Relaxed structures from a DFT study of the Σ59 (7-13)[11-2] symmetric tilt grain boundary in CsCl-type RhAl

They can include metastable forms and reference structures, such as a clean host or a free molecule. Learned potentials proposed many of the starting structures, and made any amorphous part.

One form of the boundary (62 Al and 62 Rh atoms), relaxed in r2SCAN:
124
Lattice="7.2959 0 0 1.216 9.3402 0 0 0 25.0155" pbc="T T T"
Al 2.373 4.006 0.075
Rh 6.013 7.332 0.266
Al 1.142 1.294 0.499
Rh 4.807 4.626 0.654
Al 1.15 7.939 0.89
Rh 3.589 1.938 1.063
Al 7.248 5.281 1.271
Rh 3.593 8.596 1.433
Al 6.036 2.582 1.638
Rh 2.38 5.895 1.777
Al 6.035 9.211 2.065
Rh 1.185 3.208 2.201
Al 4.853 6.531 2.373
Rh 7.25 0.486 2.643
Al 3.604 3.814 2.831
Rh 7.245 7.154 3.015
Al 2.365 1.148 3.241
Rh 6.07 4.461 3.385
Al 2.427 7.831 3.608
Rh 4.891 1.787 3.764
Al 1.163 5.094 3.998
Rh 4.862 8.396 4.12
Al 7.313 2.399 4.268
Rh 3.663 5.742 4.316
Rh 2.377 3.155 5.033
Al 7.191 9.046 5.162
Rh 1.155 0.41 5.54
Al 6.074 6.344 5.544
Al 3.545 1.022 5.6
Al 4.929 3.697 5.571
Rh 1.271 6.953 5.581
Rh 3.77 5.67 6.806
Al 7.559 2.355 6.879
Al 1.346 4.92 7.027
Rh 5.009 8.345 6.987
Rh 5.069 1.702 7.332
Al 2.564 7.799 7.497
Rh 6.22 4.379 7.707
Al 2.516 1.051 7.97
Rh 7.394 7.047 8.137
Al 3.739 3.69 8.244
Rh 0.133 0.43 8.525
Al 5.009 6.454 8.738
Rh 1.337 3.145 8.961
Al 6.215 9.121 9.035
Rh 2.532 5.805 9.341
Al 6.183 2.51 9.471
Rh 3.759 8.499 9.705
Al 7.389 5.203 9.844
Rh 3.739 1.859 10.067
Al 1.299 7.855 10.222
Rh 4.953 4.542 10.465
Al 1.284 1.215 10.635
Rh 6.164 7.245 10.873
Al 2.519 3.93 11.052
Rh 6.155 0.587 11.23
Al 3.719 6.603 11.429
Rh 7.375 3.283 11.632
Al 4.942 9.297 11.814
Rh 1.277 5.983 12.022
Al 4.944 2.65 12.196
Rh 2.499 8.672 12.407
Al 6.139 5.334 12.583
Rh 2.499 2.008 12.774
Al 7.37 8.046 13.006
Rh 3.704 4.714 13.162
Al 7.362 1.401 13.398
Rh 4.923 7.402 13.571
Al 1.264 4.059 13.778
Rh 4.919 0.744 13.941
Al 2.476 6.758 14.146
Rh 6.132 3.445 14.285
Al 2.476 0.129 14.573
Rh 7.327 6.132 14.709
Al 3.659 2.809 14.881
Rh 1.262 8.854 15.151
Al 4.908 5.527 15.339
Rh 1.267 2.186 15.523
Al 6.147 8.193 15.749
Rh 2.442 4.88 15.893
Al 6.084 1.509 16.116
Rh 3.621 7.553 16.272
Al 7.349 4.246 16.506
Rh 3.65 0.944 16.627
Rh 4.849 3.598 16.824
Al 1.199 6.941 16.775
Rh 6.135 6.186 17.541
Al 1.321 0.294 17.67
Rh 7.357 8.93 18.048
Rh 7.241 2.387 18.089
Al 2.438 2.996 18.052
Al 3.583 5.643 18.079
Al 4.967 8.318 18.108
Rh 4.742 3.67 19.313
Al 0.953 6.985 19.387
Rh 3.503 0.995 19.494
Al 7.166 4.42 19.535
Rh 3.443 7.638 19.84
Al 5.948 1.541 20.005
Rh 2.292 4.961 20.215
Al 5.996 8.289 20.477
Rh 1.118 2.293 20.645
Al 4.773 5.65 20.752
Rh 8.379 8.91 21.032
Al 3.503 2.886 21.246
Al 2.297 0.22 21.543
Rh 7.175 6.195 21.469
Rh 5.98 3.535 21.849
Al 2.328 6.83 21.979
Rh 4.752 0.841 22.213
Al 1.122 4.137 22.352
Rh 4.772 7.482 22.575
Al 7.213 1.485 22.729
Rh 3.558 4.798 22.972
Al 7.228 8.125 23.143
Rh 2.348 2.095 23.381
Al 5.992 5.41 23.56
Rh 2.357 8.753 23.737
Al 4.793 2.737 23.937
Rh 1.137 6.057 24.14
Al 3.57 0.043 24.322
Rh 7.235 3.357 24.53
Al 3.568 6.69 24.703
Rh 6.013 0.668 24.915

One form of the boundary (62 Al and 62 Rh atoms), relaxed in r2SCAN:
124
Lattice="7.2959 0 0 1.216 9.3402 0 0 0 25.0487" pbc="T T T"
Rh 6.007 3.998 0.067
Al 2.388 7.324 0.264
Rh 4.789 1.303 0.446
Al 1.153 4.613 0.669
Rh 4.8 7.945 0.849
Al 7.238 1.915 1.049
Rh 3.581 5.263 1.26
Al 7.246 8.601 1.434
Rh 2.386 2.572 1.581
Al 6.001 5.884 1.839
Rh 2.399 9.202 2.016
Al 4.828 3.195 2.229
Rh 1.21 6.532 2.379
Al 3.603 0.505 2.644
Rh 7.264 3.801 2.762
Rh 6.034 1.129 3.105
Al 3.597 7.164 3.12
Al 2.429 4.473 3.501
Rh 6.075 7.799 3.524
Al 1.264 1.826 3.728
Rh 4.851 5.083 3.986
Rh 3.665 2.403 4.249
Al 1.203 8.351 4.184
Al 7.292 5.693 4.324
Rh 3.659 9.095 4.78
Al 5.908 3.194 5.438
Rh 2.374 6.379 5.48
Al 4.858 0.288 5.579
Rh 7.23 1.023 5.567
Rh 1.132 3.696 5.55
Al 4.92 7.047 5.591
Rh 3.794 2.341 6.85
Al 7.463 5.673 6.837
Al 1.431 8.341 6.936
Rh 4.991 5.051 7.107
Al 1.426 1.704 7.326
Al 2.561 4.423 7.574
Rh 6.221 7.729 7.617
Rh 6.163 1.042 8.031
Al 3.762 7.106 8.061
Al 3.725 0.419 8.438
Rh 7.419 3.732 8.356
Rh 1.401 6.483 8.753
Al 4.982 3.129 8.87
Rh 2.552 9.138 9.131
Al 6.164 5.807 9.278
Rh 2.537 2.489 9.51
Al 7.399 8.532 9.699
Rh 3.742 5.177 9.857
Al 7.384 1.847 10.07
Rh 4.949 7.882 10.278
Al 1.307 4.539 10.432
Rh 4.936 1.234 10.679
Al 2.537 7.257 10.872
Rh 6.16 3.921 11.05
Al 2.516 0.606 11.245
Rh 7.381 6.609 11.423
Al 3.727 3.29 11.63
Rh 1.283 9.31 11.842
Al 4.934 5.972 11.998
Rh 1.283 2.662 12.215
Al 6.144 8.675 12.407
Rh 2.504 5.342 12.591
Al 6.124 2.016 12.789
Rh 3.723 8.037 12.97
Al 7.359 4.727 13.193
Rh 3.712 1.395 13.373
Al 1.273 7.425 13.574
Rh 4.931 4.077 13.785
Al 1.266 0.74 13.958
Rh 6.125 6.769 14.106
Al 2.51 3.456 14.363
Rh 6.113 0.138 14.541
Al 3.684 6.145 14.753
Rh 7.302 2.808 14.903
Al 4.909 8.835 15.168
Rh 1.248 5.539 15.286
Al 4.915 2.176 15.645
Rh 2.478 8.212 15.629
Rh 2.437 1.541 16.049
Al 6.083 4.867 16.026
Al 7.248 7.514 16.252
Rh 3.661 4.257 16.51
Al 7.308 0.99 16.708
Al 1.22 3.647 16.848
Rh 4.847 6.937 16.774
Rh 4.853 0.245 17.304
Rh 6.138 2.961 18.004
Al 2.603 6.146 17.962
Al 3.592 2.293 18.115
Rh 7.379 5.644 18.074
Rh 1.282 8.317 18.092
Al 3.654 9.053 18.103
Al 1.048 3.667 19.362
Rh 4.718 6.999 19.374
Al 7.081 0.999 19.46
Rh 3.521 4.289 19.632
Al 7.086 7.636 19.85
Rh 2.291 1.611 20.141
Al 5.951 4.917 20.098
Al 4.75 2.234 20.586
Rh 2.349 8.298 20.555
Rh 1.093 5.609 20.88
Al 4.787 8.921 20.962
Rh 7.111 2.857 21.277
Al 3.53 6.212 21.394
Rh 5.96 0.202 21.656
Al 2.348 3.533 21.803
Rh 5.975 6.851 22.034
Al 1.113 0.808 22.223
Rh 4.77 4.163 22.381
Al 1.127 7.493 22.594
Rh 3.563 1.458 22.802
Al 7.205 4.801 22.956
Rh 3.576 8.106 23.203
Al 5.975 2.083 23.396
Rh 2.352 5.419 23.575
Al 5.996 8.734 23.77
Rh 1.131 2.731 23.947
Al 4.785 6.051 24.154
Rh 7.229 0.03 24.366
Al 3.578 3.368 24.523
Rh 7.229 6.678 24.739
Al 2.368 0.666 24.931

One form of the boundary (126 Al and 126 Rh atoms), relaxed in r2SCAN:
252
Lattice="14.5918 0 0 1.216 9.3402 0 0 0 25.4509" pbc="T T T"
Rh 3.746 6.616 0.067
Rh 11.046 6.614 0.104
Al 6.183 0.612 0.302
Al 13.475 0.588 0.303
Rh 2.532 3.924 0.484
Rh 9.829 3.927 0.511
Al 6.202 7.254 0.667
Al 13.492 7.265 0.667
Rh 1.313 1.23 0.874
Rh 8.624 1.248 0.862
Al 4.976 4.544 1.083
Al 12.252 4.549 1.102
Rh 1.321 7.88 1.241
Rh 8.63 7.878 1.258
Al 3.756 1.848 1.49
Al 11.058 1.85 1.506
Rh 14.703 5.188 1.647
Rh 7.422 5.181 1.694
Al 3.773 8.53 1.854
Al 11.061 8.539 1.872
Rh 6.218 2.521 2.023
Rh 13.503 2.461 2.038
Al 2.567 5.833 2.218
Al 9.837 5.824 2.313
Rh 6.198 9.139 2.355
Rh 13.52 9.126 2.452
Al 1.388 3.122 2.661
Al 8.652 3.139 2.718
Rh 5.043 6.455 2.743
Rh 12.328 6.502 2.78
Al 7.477 0.494 2.984
Al 0.098 0.381 3.114
Rh 3.81 3.767 3.182
Rh 11.087 3.75 3.221
Rh 9.872 1.056 3.541
Al 7.427 7.024 3.458
Al 14.724 7.085 3.463
Rh 2.532 1.027 3.564
Al 13.467 4.367 3.711
Rh 2.584 7.705 3.94
Al 6.243 4.44 4.025
Rh 9.896 7.74 3.994
Al 5.024 1.809 4.175
Al 12.392 1.691 4.3
Rh 1.423 5.079 4.358
Rh 8.688 5.033 4.524
Al 5 8.237 4.622
Rh 14.802 2.333 4.68
Rh 7.455 2.352 4.736
Al 12.399 8.323 4.711
Al 3.898 5.684 4.78
Al 11.206 5.717 4.796
Rh 7.415 9.016 4.846
Al 1.252 0.303 6.035
Al 14.47 4.334 6.039
Al 1.276 7.057 6.035
Rh 3.746 0.908 6.054
Rh 10.834 1.046 6.062
Rh 4.797 3.694 6.094
Rh 12.073 3.732 6.104
Al 8.551 7.041 6.081
Al 8.439 0.302 6.151
Al 9.477 3.178 6.258
Al 2.356 3.031 6.396
Rh 6.03 6.376 6.381
Rh 13.263 6.467 6.489
Rh 14.603 9.081 6.957
Al 3.659 5.697 7.337
Rh 7.274 9.04 7.308
Rh 7.278 2.385 7.441
Al 10.901 5.712 7.354
Rh 14.583 2.362 7.471
Al 4.826 8.325 7.549
Al 12.088 8.432 7.548
Rh 8.477 5.083 7.72
Rh 1.229 5.116 7.824
Al 12.152 1.804 7.948
Al 4.866 1.818 8.007
Al 6.051 4.457 8.201
Rh 2.412 7.784 8.18
Rh 9.695 7.788 8.215
Al 13.287 4.46 8.362
Rh 2.375 1.119 8.547
Rh 9.657 1.133 8.599
Al 14.529 7.195 8.647
Al 7.226 7.086 8.718
Rh 3.595 3.805 8.941
Rh 10.876 3.798 8.938
Al 14.527 0.463 9.096
Al 7.269 0.542 9.192
Rh 4.819 6.511 9.372
Rh 12.119 6.538 9.358
Al 1.169 3.179 9.5
Al 8.438 3.197 9.474
Rh 13.311 9.212 9.734
Rh 6.002 9.196 9.804
Al 2.368 5.908 9.937
Al 9.634 5.875 9.886
Rh 6.01 2.581 10.143
Rh 13.31 2.559 10.116
Al 3.579 8.596 10.291
Al 10.87 8.601 10.302
Rh 7.206 5.244 10.49
Rh 14.513 5.266 10.492
Al 3.567 1.909 10.674
Al 10.858 1.916 10.668
Rh 1.135 7.947 10.9
Rh 8.431 7.934 10.915
Al 4.778 4.606 11.076
Al 12.068 4.613 11.054
Rh 1.128 1.299 11.261
Rh 8.422 1.309 11.296
Al 5.999 7.309 11.487
Al 13.304 7.325 11.476
Rh 2.343 3.991 11.66
Rh 9.629 3.991 11.658
Al 5.986 0.667 11.872
Al 13.286 0.661 11.853
Rh 10.858 6.672 12.046
Rh 3.56 6.678 12.074
Al 14.497 3.361 12.235
Al 7.198 3.363 12.274
Rh 10.854 0.03 12.425
Rh 3.542 0.027 12.452
Al 8.409 6.038 12.635
Al 1.118 6.053 12.644
Rh 4.762 2.726 12.83
Rh 12.062 2.725 12.792
Al 9.625 8.728 13.027
Al 2.333 8.752 13.028
Rh 5.979 5.413 13.237
Rh 13.276 5.417 13.209
Al 2.316 2.075 13.392
Al 9.606 2.086 13.393
Rh 7.184 8.093 13.587
Rh 14.495 8.11 13.599
Al 3.555 4.791 13.827
Al 10.831 4.796 13.809
Rh 7.178 1.463 13.983
Rh 14.486 1.46 13.967
Al 4.749 7.49 14.232
Al 12.051 7.492 14.215
Rh 1.105 4.153 14.373
Rh 8.386 4.159 14.42
Al 4.747 0.801 14.597
Al 12.035 0.81 14.579
Rh 9.59 6.82 14.749
Rh 2.305 6.879 14.763
Al 13.241 3.507 14.944
Al 5.971 3.516 15.038
Rh 9.609 0.201 15.08
Rh 2.288 0.214 15.177
Al 7.156 6.201 15.444
Al 14.42 6.218 15.386
Rh 3.48 2.838 15.505
Rh 10.765 2.885 15.468
Al 8.33 8.846 15.709
Al 15.709 8.959 15.84
Rh 4.721 5.59 15.946
Rh 11.998 5.573 15.907
Al 1.084 2.256 16.188
Al 8.38 2.316 16.183
Rh 5.936 8.284 16.267
Rh 13.275 8.313 16.289
Al 2.341 4.973 16.436
Rh 5.912 1.6 16.72
Rh 13.224 1.635 16.665
Al 9.564 4.901 16.75
Al 10.784 7.531 16.901
Al 3.416 7.649 17.025
Rh 14.385 4.261 17.083
Rh 7.12 4.307 17.249
Al 10.808 1.103 17.347
Al 3.409 1.017 17.436
Rh 1.006 7.007 17.406
Al 4.602 3.623 17.522
Al 11.91 3.656 17.505
Rh 8.353 6.988 17.461
Rh 8.393 0.324 17.572
Al 7.257 2.299 18.807
Al 14.532 2.283 18.761
Al 1.338 5.006 18.765
Rh 3.735 5.608 18.829
Rh 11.011 5.646 18.82
Rh 4.974 8.294 18.788
Rh 12.062 8.432 18.78
Al 14.555 9.037 18.761
Al 7.369 9.038 18.877
Al 6.331 6.162 18.983
Rh 9.777 2.964 19.106
Al 13.451 6.309 19.121
Rh 2.545 2.874 19.215
Rh 1.205 0.26 19.682
Rh 8.534 0.3 20.034
Al 4.907 3.628 20.079
Al 12.149 3.644 20.062
Rh 1.225 6.978 20.196
Rh 8.53 6.956 20.167
Al 3.72 0.908 20.273
Al 10.982 1.015 20.274
Rh 7.331 4.257 20.445
Rh 14.579 4.225 20.549
Al 3.655 7.536 20.673
Al 10.942 7.523 20.732
Rh 6.113 1.553 20.941
Rh 13.396 1.556 20.905
Al 9.757 4.883 20.927
Al 2.521 4.88 21.087
Rh 6.15 8.207 21.324
Rh 13.433 8.221 21.272
Al 1.278 2.145 21.372
Al 8.581 2.254 21.444
Rh 4.932 5.543 21.664
Rh 12.213 5.535 21.666
Al 1.281 8.878 21.822
Al 8.539 8.798 21.918
Rh 3.688 2.802 22.083
Rh 10.989 2.829 22.097
Al 7.37 6.143 22.199
Al 14.639 6.161 22.226
Rh 2.497 0.129 22.459
Rh 9.806 0.144 22.529
Al 6.174 3.465 22.612
Al 13.44 3.432 22.663
Rh 2.498 6.781 22.842
Rh 9.798 6.759 22.868
Al 4.938 0.74 23.027
Al 12.229 0.744 23.016
Rh 1.294 4.075 23.217
Rh 8.602 4.096 23.215
Al 4.95 7.424 23.393
Al 12.241 7.431 23.399
Rh 7.377 1.406 23.64
Rh 14.673 1.394 23.626
Al 3.74 4.727 23.78
Al 11.03 4.734 23.801
Rh 7.386 8.031 24.022
Rh 14.68 8.041 23.987
Al 2.504 2.015 24.201
Al 9.809 2.031 24.213
Rh 6.179 5.35 24.384
Rh 13.465 5.349 24.385
Al 2.522 8.679 24.578
Al 9.822 8.673 24.597
Rh 4.949 2.668 24.772
Rh 12.248 2.662 24.8
Al 1.311 5.979 24.96
Al 8.61 5.977 25
Rh 4.954 9.31 25.151
Rh 12.266 9.313 25.178
Al 7.399 3.303 25.36
Al 14.69 3.287 25.369

One form of the boundary (62 Al and 62 Rh atoms), relaxed in r2SCAN:
124
Lattice="7.2959 0 0 1.216 9.3402 0 0 0 25.0015" pbc="T T T"
Rh 6.026 7.454 0.095
Al 1.166 1.42 0.308
Rh 4.83 4.747 0.509
Al 1.166 8.074 0.7
Rh 3.61 2.061 0.88
Al 7.25 5.402 1.099
Rh 3.601 8.709 1.26
Al 6.058 2.701 1.461
Rh 2.419 6.027 1.633
Al 6.047 9.333 1.862
Rh 1.205 3.326 2.01
Al 4.846 6.621 2.282
Rh 7.266 0.617 2.463
Al 3.649 3.995 2.691
Rh 7.266 7.303 2.791
Al 2.385 1.245 3.037
Rh 6.064 4.589 3.19
Al 2.442 7.926 3.46
Rh 4.89 1.889 3.567
Al 1.269 5.277 3.703
Rh 4.874 8.508 3.929
Al 7.329 2.485 4.11
Rh 3.685 5.868 4.464
Rh 2.472 3.213 4.732
Al 7.2 9.224 4.954
Al 6.011 6.51 5.3
Rh 1.199 0.406 5.356
Al 3.557 1.119 5.438
Rh 1.156 7.1 5.387
Al 4.875 3.757 5.469
Rh 7.368 4.413 5.636
Al 2.174 5.108 6.601
Al 7.437 2.216 6.721
Rh 4.973 8.308 6.763
Rh 5.01 1.594 7.257
Al 2.587 7.724 7.26
Al 2.492 0.963 7.801
Rh 6.04 4.23 7.768
Rh 7.365 6.887 7.929
Al 3.75 3.576 8.2
Rh 0.117 0.32 8.33
Al 4.924 6.332 8.418
Rh 1.344 3.062 8.738
Al 6.205 8.953 8.842
Rh 2.543 5.687 9.069
Al 6.181 2.368 9.365
Rh 3.737 8.362 9.494
Al 7.373 5.095 9.682
Rh 3.722 1.707 9.92
Al 1.274 7.726 10.009
Al 1.277 1.114 10.437
Rh 4.91 4.436 10.359
Rh 6.139 7.119 10.676
Al 2.494 3.804 10.869
Rh 6.145 0.458 11.048
Al 3.698 6.484 11.236
Rh 7.356 3.171 11.465
Al 4.921 9.16 11.634
Rh 1.266 5.859 11.824
Al 4.909 2.526 12.026
Rh 2.478 8.543 12.205
Al 6.119 5.226 12.418
Rh 2.486 1.886 12.596
Al 7.346 7.921 12.809
Rh 3.682 4.593 13.01
Al 7.346 1.266 13.201
Rh 4.902 7.279 13.381
Al 1.261 3.939 13.6
Rh 4.91 0.631 13.76
Al 2.454 6.639 13.962
Rh 6.093 3.313 14.133
Al 2.465 0.007 14.363
Rh 7.307 6.015 14.511
Al 3.666 2.719 14.782
Rh 1.246 8.723 14.963
Al 4.863 5.345 15.192
Rh 1.246 2.037 15.292
Al 6.127 8.095 15.538
Rh 2.448 4.752 15.691
Al 6.07 1.414 15.96
Rh 3.621 7.451 16.068
Al 7.243 4.063 16.204
Rh 3.637 0.832 16.429
Al 1.183 6.855 16.61
Rh 4.827 3.472 16.965
Rh 6.04 6.128 17.233
Al 1.312 0.116 17.454
Al 2.501 2.83 17.801
Rh 7.356 2.24 17.888
Al 4.955 8.221 17.938
Rh 7.313 8.934 17.857
Al 3.637 5.583 17.969
Rh 1.144 4.927 18.137
Al 6.338 4.232 19.102
Al 1.075 7.124 19.222
Rh 3.539 1.032 19.264
Al 5.925 1.616 19.761
Rh 3.502 7.747 19.758
Rh 2.472 5.11 20.269
Al 6.02 8.377 20.302
Rh 1.147 2.453 20.429
Al 4.762 5.765 20.701
Rh 8.395 9.02 20.831
Al 3.587 3.008 20.919
Rh 7.168 6.278 21.239
Al 2.307 0.388 21.342
Rh 5.969 3.653 21.569
Al 2.331 6.972 21.866
Rh 4.775 0.978 21.995
Al 1.138 4.245 22.183
Rh 4.79 7.633 22.421
Al 7.238 1.614 22.51
Rh 3.602 4.904 22.859
Al 7.235 8.226 22.938
Rh 2.373 2.221 23.176
Al 6.018 5.536 23.369
Rh 2.367 8.882 23.548
Al 4.814 2.856 23.737
Rh 1.156 6.17 23.965
Al 3.591 0.18 24.135
Rh 7.246 3.481 24.325
Al 3.603 6.814 24.527
Rh 6.034 0.797 24.706
Al 2.393 4.115 24.919

The cleaved cell (62 Al and 62 Rh atoms), relaxed in r2SCAN:
124
Lattice="7.2959 0 0 1.216 9.3402 0 0 0 38.0155" pbc="T T F"
Rh 3.665 5.705 7.006
Al 7.212 2.341 7.168
Al 1.294 5.103 7.436
Rh 4.891 8.362 7.394
Rh 4.933 1.664 7.72
Al 2.502 7.746 7.766
Rh 6.222 4.398 7.998
Al 2.518 1.038 8.151
Al 3.764 3.714 8.434
Rh 7.435 7.087 8.415
Rh 0.146 0.436 8.742
Al 4.989 6.441 8.93
Rh 1.349 3.115 9.107
Al 6.209 9.132 9.31
Rh 2.53 5.79 9.585
Al 6.141 2.506 9.709
Rh 3.723 8.492 9.979
Al 7.366 5.192 10.072
Rh 3.701 1.855 10.342
Al 1.283 7.863 10.478
Rh 4.931 4.547 10.699
Al 1.268 1.216 10.855
Rh 6.141 7.246 11.121
Al 2.5 3.909 11.264
Rh 6.141 0.592 11.487
Al 3.714 6.605 11.674
Rh 7.367 3.279 11.838
Al 4.924 9.296 12.058
Rh 1.269 5.971 12.242
Al 4.923 2.647 12.43
Rh 2.482 8.668 12.653
Al 6.125 5.331 12.81
Rh 2.473 2.006 13.016
Al 7.352 8.043 13.24
Rh 3.691 4.709 13.394
Al 7.347 1.4 13.634
Rh 4.907 7.399 13.819
Al 1.253 4.056 14.006
Rh 4.902 0.742 14.188
Al 2.463 6.751 14.379
Rh 6.12 3.443 14.512
Al 2.462 0.128 14.812
Rh 7.317 6.127 14.934
Al 3.643 2.805 15.114
Rh 1.248 8.848 15.386
Al 4.895 5.52 15.571
Rh 1.252 2.185 15.757
Al 6.134 8.189 15.987
Rh 2.431 4.878 16.129
Al 6.074 1.506 16.354
Rh 3.608 7.55 16.512
Al 7.336 4.245 16.733
Rh 3.635 0.943 16.87
Al 1.182 6.934 17.006
Rh 4.836 3.591 17.057
Rh 6.121 6.18 17.769
Al 1.31 0.297 17.888
Rh 7.238 2.392 18.323
Al 2.438 2.995 18.3
Al 3.578 5.643 18.317
Al 4.96 8.316 18.346
Rh 7.356 8.924 18.285
Rh 4.766 3.677 19.548
Al 0.986 6.993 19.626
Rh 3.529 0.996 19.733
Al 7.189 4.427 19.77
Rh 3.474 7.633 20.101
Al 5.969 1.543 20.245
Rh 2.314 4.963 20.46
Al 6.019 8.287 20.712
Rh 1.143 2.294 20.873
Al 4.799 5.647 20.997
Rh 8.403 8.909 21.268
Al 3.531 2.891 21.48
Rh 7.205 6.197 21.712
Al 2.325 0.223 21.778
Rh 6.008 3.541 22.085
Al 2.357 6.826 22.226
Rh 4.778 0.843 22.446
Al 1.151 4.134 22.592
Rh 4.805 7.477 22.824
Al 7.24 1.486 22.958
Rh 3.587 4.796 23.227
Al 7.252 8.123 23.384
Rh 2.377 2.098 23.613
Al 6.021 5.412 23.805
Rh 2.388 8.751 23.963
Al 4.822 2.742 24.173
Rh 1.176 6.052 24.39
Al 3.603 0.04 24.557
Rh 7.258 3.361 24.765
Al 3.603 6.685 24.957
Rh 6.037 0.673 25.128
Al 2.396 4.001 25.35
Rh 6.043 7.319 25.535
Al 1.182 1.309 25.726
Rh 4.839 4.629 25.939
Al 1.192 7.951 26.107
Rh 3.63 1.942 26.314
Al 7.277 5.253 26.521
Rh 3.626 8.59 26.677
Al 6.068 2.572 26.907
Rh 2.412 5.903 27.084
Al 6.059 9.213 27.301
Rh 1.19 3.21 27.463
Al 4.85 6.522 27.702
Rh 7.269 0.499 27.802
Al 3.631 3.863 28.069
Rh 7.291 7.138 28.199
Al 2.417 1.147 28.429
Rh 6.12 4.437 28.685
Al 2.473 7.795 28.868
Rh 4.933 1.781 29.054
Al 1.228 5.08 29.349
Rh 4.93 8.457 29.417
Al 7.33 2.385 29.71
Rh 3.713 5.76 29.773
Al 7.312 9.068 30.016
Rh 2.441 3.035 30.087
Rh 1.208 0.357 30.427
Al 6.085 6.438 30.367
Al 4.697 3.73 30.642
Rh 1.145 7.044 30.786
Al 3.47 1.012 31.009

The cleaved cell (62 Al and 62 Rh atoms), relaxed in r2SCAN:
124
Lattice="7.2959 0 0 1.216 9.3402 0 0 0 38.0155" pbc="T T F"
Al 4.747 3.602 6.595
Rh 3.733 5.649 7.433
Al 7.253 2.295 7.648
Rh 4.9 8.362 7.835
Al 1.371 5.061 7.868
Rh 4.935 1.719 8.122
Al 2.526 7.752 8.23
Rh 6.262 4.401 8.423
Al 2.532 1.052 8.574
Rh 7.47 7.061 8.87
Al 3.716 3.738 9.02
Rh 0.142 0.427 9.224
Al 5.018 6.45 9.379
Rh 1.324 3.11 9.601
Al 6.216 9.106 9.754
Rh 2.55 5.799 10.056
Al 6.148 2.503 10.182
Rh 3.737 8.496 10.439
Al 7.395 5.204 10.558
Rh 3.718 1.846 10.791
Al 1.294 7.857 10.949
Rh 4.958 4.55 11.156
Al 1.28 1.208 11.33
Rh 6.154 7.241 11.586
Al 2.509 3.908 11.741
Rh 6.147 0.587 11.946
Al 3.728 6.61 12.143
Rh 7.374 3.277 12.315
Al 4.933 9.29 12.524
Rh 1.282 5.972 12.723
Al 4.933 2.647 12.896
Rh 2.492 8.668 13.121
Al 6.137 5.331 13.286
Rh 2.486 2.006 13.482
Al 7.361 8.042 13.711
Rh 3.702 4.709 13.857
Al 7.355 1.398 14.103
Rh 4.916 7.397 14.291
Al 1.26 4.054 14.479
Rh 4.91 0.742 14.65
Al 2.474 6.753 14.856
Rh 6.127 3.442 14.981
Al 2.468 0.126 15.283
Rh 7.323 6.128 15.41
Al 3.652 2.807 15.583
Rh 1.255 8.849 15.854
Al 4.903 5.519 16.046
Rh 1.259 2.185 16.227
Al 6.143 8.191 16.458
Rh 2.437 4.876 16.596
Al 6.08 1.505 16.821
Rh 3.615 7.549 16.989
Al 7.34 4.244 17.206
Rh 3.642 0.943 17.333
Rh 4.843 3.59 17.527
Al 1.191 6.936 17.479
Rh 6.13 6.179 18.25
Al 1.321 0.295 18.384
Rh 7.239 2.388 18.792
Al 2.437 2.999 18.768
Al 3.579 5.641 18.786
Al 4.971 8.32 18.816
Rh 7.36 8.927 18.754
Rh 4.761 3.683 20.016
Al 0.975 6.991 20.095
Rh 3.518 1.003 20.197
Al 7.183 4.425 20.241
Rh 3.464 7.64 20.556
Al 5.961 1.549 20.714
Rh 2.306 4.966 20.926
Al 6.013 8.293 21.184
Rh 1.134 2.297 21.341
Al 4.789 5.652 21.467
Rh 8.396 8.914 21.73
Al 3.523 2.895 21.947
Al 2.316 0.226 22.244
Rh 7.194 6.201 22.178
Rh 5.999 3.545 22.553
Al 2.345 6.831 22.692
Rh 4.769 0.847 22.911
Al 1.14 4.139 23.06
Rh 4.792 7.483 23.285
Al 7.229 1.49 23.429
Rh 3.576 4.801 23.687
Al 7.243 8.128 23.854
Rh 2.367 2.1 24.072
Al 6.009 5.419 24.279
Rh 2.38 8.755 24.425
Al 4.813 2.746 24.642
Rh 1.161 6.057 24.855
Al 3.594 0.045 25.03
Rh 7.248 3.366 25.228
Al 3.595 6.69 25.423
Rh 6.028 0.678 25.596
Al 2.387 4.004 25.814
Rh 6.032 7.33 26.002
Al 1.174 1.311 26.19
Rh 4.818 4.632 26.396
Al 1.185 7.957 26.572
Rh 3.615 1.952 26.769
Al 7.248 5.251 27.002
Rh 3.616 8.59 27.148
Al 6.055 2.581 27.382
Rh 2.393 5.898 27.53
Al 6.04 9.249 27.788
Rh 1.188 3.213 27.903
Al 4.829 6.515 28.17
Rh 7.267 0.506 28.269
Al 3.674 3.85 28.6
Rh 7.274 7.167 28.651
Al 2.4 1.163 28.897
Rh 6.118 4.456 29.133
Al 2.476 7.765 29.33
Rh 4.914 1.785 29.518
Al 1.198 5.098 29.746
Rh 4.904 8.442 29.894
Al 7.306 2.405 30.149
Rh 3.668 5.743 30.206
Rh 2.395 3.05 30.523
Al 7.278 9.088 30.455
Al 6.054 6.39 30.784
Rh 1.181 0.333 30.893
Rh 1.106 7.049 31.228
Al 3.481 1.048 31.421
